Relaxed structures from a DFT study of a Si dangling bond (backed by two Si and one O) near the interface of HfO2 on Si(001)

They can include metastable forms and reference structures, such as a clean host or a free molecule. Learned potentials proposed many of the starting structures, and made any amorphous part.

A reaction's end (H4Hf39O90Si104), relaxed in HSE06:
237
Lattice="10.8885 0 0 0 10.8885 0 -0.3885 -0.5417 31.6355" pbc="T T T"
O 1.34 9.355 0.185
O 1.189 4.139 0.307
Si 7.641 8.393 0.4
Si 0.17 10.482 0.408
Si 5.375 10.723 0.448
Si 2.408 3.074 0.559
Si 5.838 4.971 0.739
Si 10.873 5.188 0.662
Si 2.399 8.226 0.714
Si 7.451 3.183 0.772
Si 1.238 1.315 1.692
Si 9.334 9.483 1.704
Si 6.542 1.34 1.871
Si 9.31 4.033 1.944
Si 3.981 4.106 1.939
Si 6.698 6.8 1.905
Si 3.936 9.511 1.894
Si 1.142 6.747 1.981
Si 8.023 -0.019 3.124
Si 2.554 0.02 3.187
Si 10.731 2.604 3.156
Si 5.285 8.127 3.238
Si 10.629 8.153 3.209
Si 5.219 2.661 3.297
Si 2.591 5.443 3.28
Si 8.052 5.478 3.305
Si 1.196 4.016 4.536
Si 1.159 9.523 4.525
Si 6.671 9.516 4.535
Si 3.875 1.318 4.639
Si 9.36 1.305 4.551
Si 6.631 4.067 4.579
Si 3.915 6.807 4.629
Si 9.384 6.808 4.663
Si 5.294 -0.042 5.922
Si 10.702 -0.038 5.928
Si 8.006 2.689 5.908
Si 10.761 5.399 5.93
Si 2.519 8.169 5.923
Si 2.526 2.697 5.96
Si 5.271 5.417 5.955
Si 7.989 8.17 5.952
Si 1.164 1.331 7.291
Si 6.642 1.331 7.288
Si 3.903 4.056 7.315
Si 9.37 4.051 7.266
Si 1.204 6.773 7.307
Si 6.634 6.795 7.291
Si 3.911 9.5 7.273
Si 9.353 9.505 7.318
Si 2.551 -0.025 8.615
Si 10.71 2.7 8.644
Si 8.014 5.426 8.609
Si 5.253 8.134 8.64
Si 7.989 -0.026 8.673
Si 5.276 2.685 8.655
Si 2.557 5.419 8.684
Si 10.711 8.127 8.659
Si 3.886 1.32 10.001
Si 9.361 1.351 10.009
Si 1.177 4.043 10.028
Si 6.658 4.081 9.969
Si 3.934 6.777 10.034
Si 9.352 6.753 10.016
Si 1.212 9.501 9.981
Si 6.598 9.49 10.013
Si -0.133 -0.01 11.328
Si 8.015 2.75 11.337
Si 7.941 8.086 11.348
Si 5.223 -0.039 11.371
Si 2.539 2.672 11.382
Si 5.304 5.395 11.367
Si 10.718 5.407 11.396
Si 2.56 8.15 11.357
Si 6.579 1.426 12.613
Si 9.349 9.491 12.571
Si 3.933 4.028 12.708
Si 1.238 6.768 12.712
Si 1.191 1.32 12.781
Si 9.362 4.057 12.784
Si 6.622 6.727 12.793
Si 3.878 9.483 12.779
Si 7.982 0.04 13.792
Si 10.683 8.145 13.941
Si 5.266 2.693 14.114
Si 2.641 5.408 14.075
Si 5.215 8.079 14.126
Si 2.537 -0.034 14.179
Si -0.129 2.722 14.153
Si 7.992 5.369 14.19
Si 6.676 9.59 15.137
Si 9.238 1.312 15.282
Si 9.464 6.767 15.395
Si 1.112 9.413 15.411
Si 3.959 1.302 15.543
Si 1.308 4.09 15.496
Si 6.587 4.022 15.584
Si 3.917 6.713 15.613
Si 8.109 8.345 16.419
Si 10.321 10.594 16.546
Si 1.979 7.607 16.629
Si 5.545 -0.015 16.731
Si 0.33 5.86 16.697
Si 7.675 2.289 16.753
Si 2.907 2.96 16.869
Si 5.136 5.2 17.086
O 9.173 9.485 17.187
O 6.631 1.108 17.293
O 6.976 7.664 17.319
O 4.024 4.015 17.539
H 8.373 2.828 17.945
O 10.587 0.414 18.009
H 2.178 8.036 18.031
O 4.996 9.905 17.953
O -0.032 5.412 18.204
O 2.337 2.313 18.254
O 5.724 5.756 18.51
Hf 5.974 8 19.026
Hf 9.225 10.229 19.299
Hf 0.996 1.397 19.447
O 7.719 8.975 19.406
O 1.675 10.3 19.534
O 3.908 7.899 19.571
Hf 3.681 10.007 19.704
O 10.574 2.837 19.779
O 8.082 0.89 19.886
O 4.33 1.069 19.943
O 8.581 6.144 19.856
O 5.971 3.014 20.049
Hf 10.116 4.855 19.956
Hf 3.942 3.175 20.221
O 10.107 8.751 20.306
O 2.486 4.569 20.488
Hf 6.831 4.955 20.451
O 8.507 3.774 20.647
O 5.491 9.734 20.616
O 6.518 7.119 20.728
O 10.488 0.38 20.766
Hf 6.245 0.898 20.78
O 2.089 1.985 21.052
O 4.816 5.063 21.056
Hf 3.34 6.624 21.136
Hf 8.377 7.848 21.167
Hf 9.212 2.009 21.373
O 0.341 5.28 21.538
Hf 0.855 9.584 21.471
O 1.519 7.651 21.575
O 2.944 10.079 21.626
O 7.619 9.893 21.89
O 7.319 1.932 22.191
O 4.038 2.891 22.245
Hf 1.659 3.818 22.281
O 4.423 7.677 22.322
O 9.14 6.363 22.423
O 6.902 4.945 22.498
O 5.24 0.476 22.644
O -0.222 2.825 22.552
Hf 3.192 0.871 22.739
Hf 5.7 9.119 22.756
O 3.038 5.449 22.931
O 10.192 8.746 22.852
Hf 0.16 6.774 22.997
Hf 5.015 4.541 23.225
O 7.417 7.966 23.241
O 1.085 -0.235 23.256
O 9.239 0.764 23.396
O 2.037 2.265 23.67
Hf 8.621 9.759 23.714
Hf 7.842 6.014 24.022
Hf 0.212 1.486 24.085
Hf 6.775 1.494 24.101
O 0.869 5.053 24.059
O 1.637 7.738 24.346
O 5.963 3.246 24.407
O 6.678 10.362 24.424
O 3.312 -0.249 24.489
O 5.743 5.996 24.519
O 9.939 6.656 24.841
O 4.981 8.591 24.759
Hf 2.617 6.004 24.948
O 3.671 4.259 25.086
O 8.553 4.423 25.225
Hf 1.666 9.589 25.261
O 0.255 2.864 25.542
O 5.134 1.335 25.605
O 8.864 9.615 25.704
O 0.74 0.411 25.788
O 7.989 1.518 25.767
Hf 10.523 4.808 25.771
O 7.662 7.049 25.844
Hf 4.793 10.273 25.895
Hf 5.688 7.257 26.105
Hf 4.395 3.008 26.394
O 1.42 5.668 26.547
O 3.667 6.835 26.49
Hf 9.424 7.777 26.569
O 0.353 8.726 26.726
O 3.064 9.497 26.78
Hf 7.817 3.288 26.865
O 5.954 4.176 26.91
O 6.233 9.191 27.053
Hf 8.031 -0.135 27.316
O 2.53 2.698 27.344
Hf 0.501 1.83 27.359
O 9.796 3.392 27.362
O 9.91 5.996 27.514
O 4.517 0.31 27.949
O 9.842 0.498 27.863
O 7.128 1.696 28.034
Hf 2.35 6.659 28.119
O 6.124 6.728 28.123
O 8.92 8.906 28.213
O 1.451 0.219 28.549
O 7.84 4.324 28.746
O 3.693 5.279 28.682
Hf -0.054 9.726 28.691
O 4.75 2.941 28.779
Hf 3.135 9.928 28.796
Hf 5.867 4.879 28.894
Hf 10.113 4.629 29.026
O 1.657 8.458 28.986
O 0.552 2.978 29.087
O 6.954 -0.452 29.185
Hf 2.525 3.614 29.164
O 1.223 5.361 29.186
Hf 6.37 8.478 29.183
Hf 5.657 1.156 29.281
O 4.393 8.454 29.258
O 7.486 7.373 30.51
O 10.236 10.239 30.525
O 4.464 -0.013 30.669
O 2.775 2.438 30.762
O 5.382 4.844 30.814
H 7.278 2.298 30.931
O 9.793 5.11 30.921
H 2.662 7.007 31.195
O 6.099 9.032 31.612

A reaction's end (H4Hf39O90Si104), relaxed in HSE06:
237
Lattice="10.8885 0 0 0 10.8885 0 -0.3885 -0.5417 31.6355" pbc="T T T"
O 1.342 9.362 0.177
O 1.194 4.151 0.299
Si 7.637 8.395 0.399
Si 0.168 10.487 0.408
Si 5.37 10.721 0.441
Si 2.405 3.079 0.57
Si 5.837 4.978 0.733
Si 10.872 5.194 0.664
Si 2.396 8.233 0.717
Si 7.448 3.188 0.769
Si 1.232 1.322 1.698
Si 9.33 9.489 1.704
Si 6.536 1.344 1.866
Si 9.308 4.039 1.945
Si 3.979 4.117 1.942
Si 6.694 6.805 1.906
Si 3.933 9.518 1.897
Si 1.138 6.755 1.984
Si 8.019 -0.009 3.126
Si 2.553 0.029 3.193
Si 10.728 2.614 3.163
Si 5.285 8.136 3.243
Si 10.627 8.163 3.214
Si 5.218 2.669 3.298
Si 2.589 5.454 3.286
Si 8.051 5.485 3.307
Si 1.194 4.027 4.544
Si 1.157 9.533 4.532
Si 6.67 9.527 4.541
Si 3.874 1.33 4.645
Si 9.355 1.315 4.558
Si 6.629 4.075 4.584
Si 3.913 6.818 4.637
Si 9.382 6.818 4.669
Si 5.293 -0.029 5.931
Si 10.701 -0.026 5.937
Si 8.004 2.702 5.919
Si 10.76 5.412 5.939
Si 2.518 8.182 5.933
Si 2.526 2.709 5.969
Si 5.27 5.428 5.964
Si 7.989 8.182 5.96
Si 1.163 1.344 7.302
Si 6.64 1.345 7.302
Si 3.902 4.069 7.326
Si 9.368 4.066 7.278
Si 1.203 6.788 7.318
Si 6.634 6.808 7.301
Si 3.91 9.515 7.284
Si 9.352 9.518 7.329
Si 2.552 -0.008 8.63
Si 8.015 5.444 8.625
Si 7.99 -0.011 8.687
Si 5.275 2.702 8.672
Si 10.709 2.715 8.656
Si 2.557 5.434 8.697
Si 5.255 8.149 8.651
Si 10.711 8.143 8.674
Si 3.883 1.338 10.021
Si 9.361 1.368 10.026
Si 1.175 4.059 10.041
Si 6.66 4.098 9.987
Si 3.938 6.791 10.046
Si 9.352 6.773 10.037
Si 1.212 9.519 9.997
Si 6.599 9.506 10.027
Si -0.13 0.011 11.348
Si 5.23 -0.017 11.388
Si 2.534 2.693 11.403
Si 8.016 2.766 11.357
Si 5.307 5.414 11.388
Si 10.714 5.418 11.413
Si 7.943 8.111 11.371
Si 2.565 8.168 11.368
Si 6.582 1.442 12.641
Si 9.343 9.528 12.598
Si 3.941 4.038 12.727
Si 1.242 6.782 12.718
Si 1.182 1.348 12.81
Si 9.361 4.071 12.811
Si 6.63 6.743 12.818
Si 3.882 9.505 12.79
Si 8.012 0.102 13.844
Si 10.688 8.165 13.937
Si 5.286 2.721 14.146
Si 2.649 5.425 14.083
Si 5.226 8.11 14.139
Si 2.546 -0.007 14.19
Si -0.159 2.721 14.201
Si 7.975 5.361 14.222
Si 6.682 9.635 15.149
Si 9.152 1.42 15.403
Si 9.469 6.777 15.383
Si 1.102 9.45 15.403
Si 1.312 4.102 15.502
Si 3.976 1.316 15.567
Si 6.647 3.961 15.646
Si 3.93 6.734 15.615
Si 8.119 8.361 16.395
Si 10.302 -0.244 16.526
Si 1.995 7.654 16.614
Si 0.363 5.906 16.671
Si 5.574 0.018 16.775
Si 2.917 2.979 16.881
Si 7.747 2.394 17.127
Si 5.16 5.191 17.056
O 9.18 9.496 17.186
O 7 7.659 17.306
O 6.613 1.115 17.416
O 4.029 4.033 17.57
O 10.611 0.399 18.024
H 2.172 8.069 18.024
O 5.002 9.877 17.962
O 0.039 5.48 18.212
O 2.359 2.349 18.3
O 5.739 5.762 18.499
Hf 5.97 8.016 18.975
H 8.256 3.122 19.344
Hf 9.234 10.184 19.277
Hf 1.007 1.365 19.428
O 7.728 8.941 19.402
O 3.907 7.887 19.57
O 1.676 10.283 19.554
Hf 3.683 9.984 19.7
O 8.098 0.84 19.905
O 4.3 1.051 19.934
O 10.614 2.819 19.865
Hf 10.18 4.837 19.88
O 8.6 6.058 19.94
O 5.91 2.997 20.054
Hf 3.876 3.149 20.166
O 8.403 3.592 20.225
O 10.103 8.723 20.322
Hf 6.737 4.989 20.366
O 2.437 4.553 20.48
O 5.497 9.742 20.614
O 6.509 7.112 20.684
O 10.498 0.341 20.779
Hf 6.23 0.918 20.751
O 4.774 5.067 21.013
O 2.077 1.952 21.057
Hf 3.33 6.628 21.128
Hf 8.362 7.821 21.169
Hf 9.257 1.887 21.41
O 0.295 5.261 21.525
Hf 0.865 9.56 21.486
O 1.512 7.626 21.577
O 2.958 10.056 21.637
O 7.624 9.863 21.895
O 7.356 1.939 22.161
O 4.004 2.899 22.218
Hf 1.645 3.809 22.274
O 4.432 7.665 22.309
O 6.923 4.921 22.404
O 9.137 6.362 22.456
O 5.254 0.504 22.622
O -0.266 2.826 22.575
Hf 3.195 0.872 22.722
Hf 5.696 9.122 22.742
O 3.034 5.431 22.92
O 10.206 8.732 22.875
Hf 0.156 6.755 23.005
Hf 5.022 4.523 23.179
O 7.401 7.943 23.231
O 1.093 -0.248 23.259
O 9.261 0.725 23.358
O 2.021 2.254 23.659
Hf 8.614 9.721 23.713
O 0.869 5.031 24.049
Hf 7.834 5.978 24.01
Hf 0.221 1.469 24.102
Hf 6.785 1.492 24.074
O 6.017 3.254 24.326
O 1.652 7.716 24.344
O 6.666 10.354 24.41
O 3.322 -0.245 24.479
O 5.744 5.981 24.479
O 4.975 8.586 24.748
Hf 2.628 5.973 24.939
O 9.953 6.637 24.852
O 3.688 4.226 25.078
O 8.559 4.405 25.214
Hf 1.676 9.569 25.256
O 5.141 1.356 25.585
O 0.268 2.849 25.552
O 7.999 1.504 25.742
O 8.855 9.598 25.701
O 0.746 0.394 25.791
Hf 10.526 4.792 25.774
O 7.663 7.029 25.82
Hf 4.803 10.279 25.878
Hf 5.69 7.25 26.083
Hf 4.372 2.988 26.425
O 1.428 5.647 26.538
O 3.676 6.813 26.475
Hf 9.426 7.759 26.565
O 0.353 8.71 26.712
O 3.075 9.488 26.767
Hf 7.814 3.268 26.855
O 5.952 4.152 26.893
O 6.235 9.179 27.036
Hf 8.031 -0.154 27.312
Hf 0.496 1.814 27.371
O 2.519 2.684 27.363
O 9.792 3.378 27.359
O 9.91 5.982 27.511
O 4.518 0.311 27.931
O 9.841 0.481 27.86
O 7.129 1.676 28.017
Hf 2.354 6.645 28.109
O 6.127 6.716 28.104
O 8.922 8.89 28.209
O 1.451 0.205 28.547
O 7.837 4.31 28.735
O 3.691 5.261 28.671
Hf -0.053 9.71 28.695
O 4.753 2.93 28.776
Hf 3.141 9.918 28.786
Hf 5.865 4.868 28.885
Hf 10.102 4.618 29.028
O 1.66 8.446 28.971
O 0.54 2.968 29.095
O 6.951 -0.468 29.173
Hf 2.511 3.609 29.181
O 1.22 5.353 29.177
O 4.39 8.436 29.239
Hf 6.368 8.461 29.177
Hf 5.661 1.144 29.276
O 7.482 7.368 30.507
O 10.235 10.237 30.519
O 4.461 -0.027 30.649
O 2.773 2.435 30.77
O 5.386 4.846 30.803
H 7.267 2.301 30.924
O 9.792 5.111 30.917
H 2.662 7.015 31.198
O 6.093 9.029 31.599
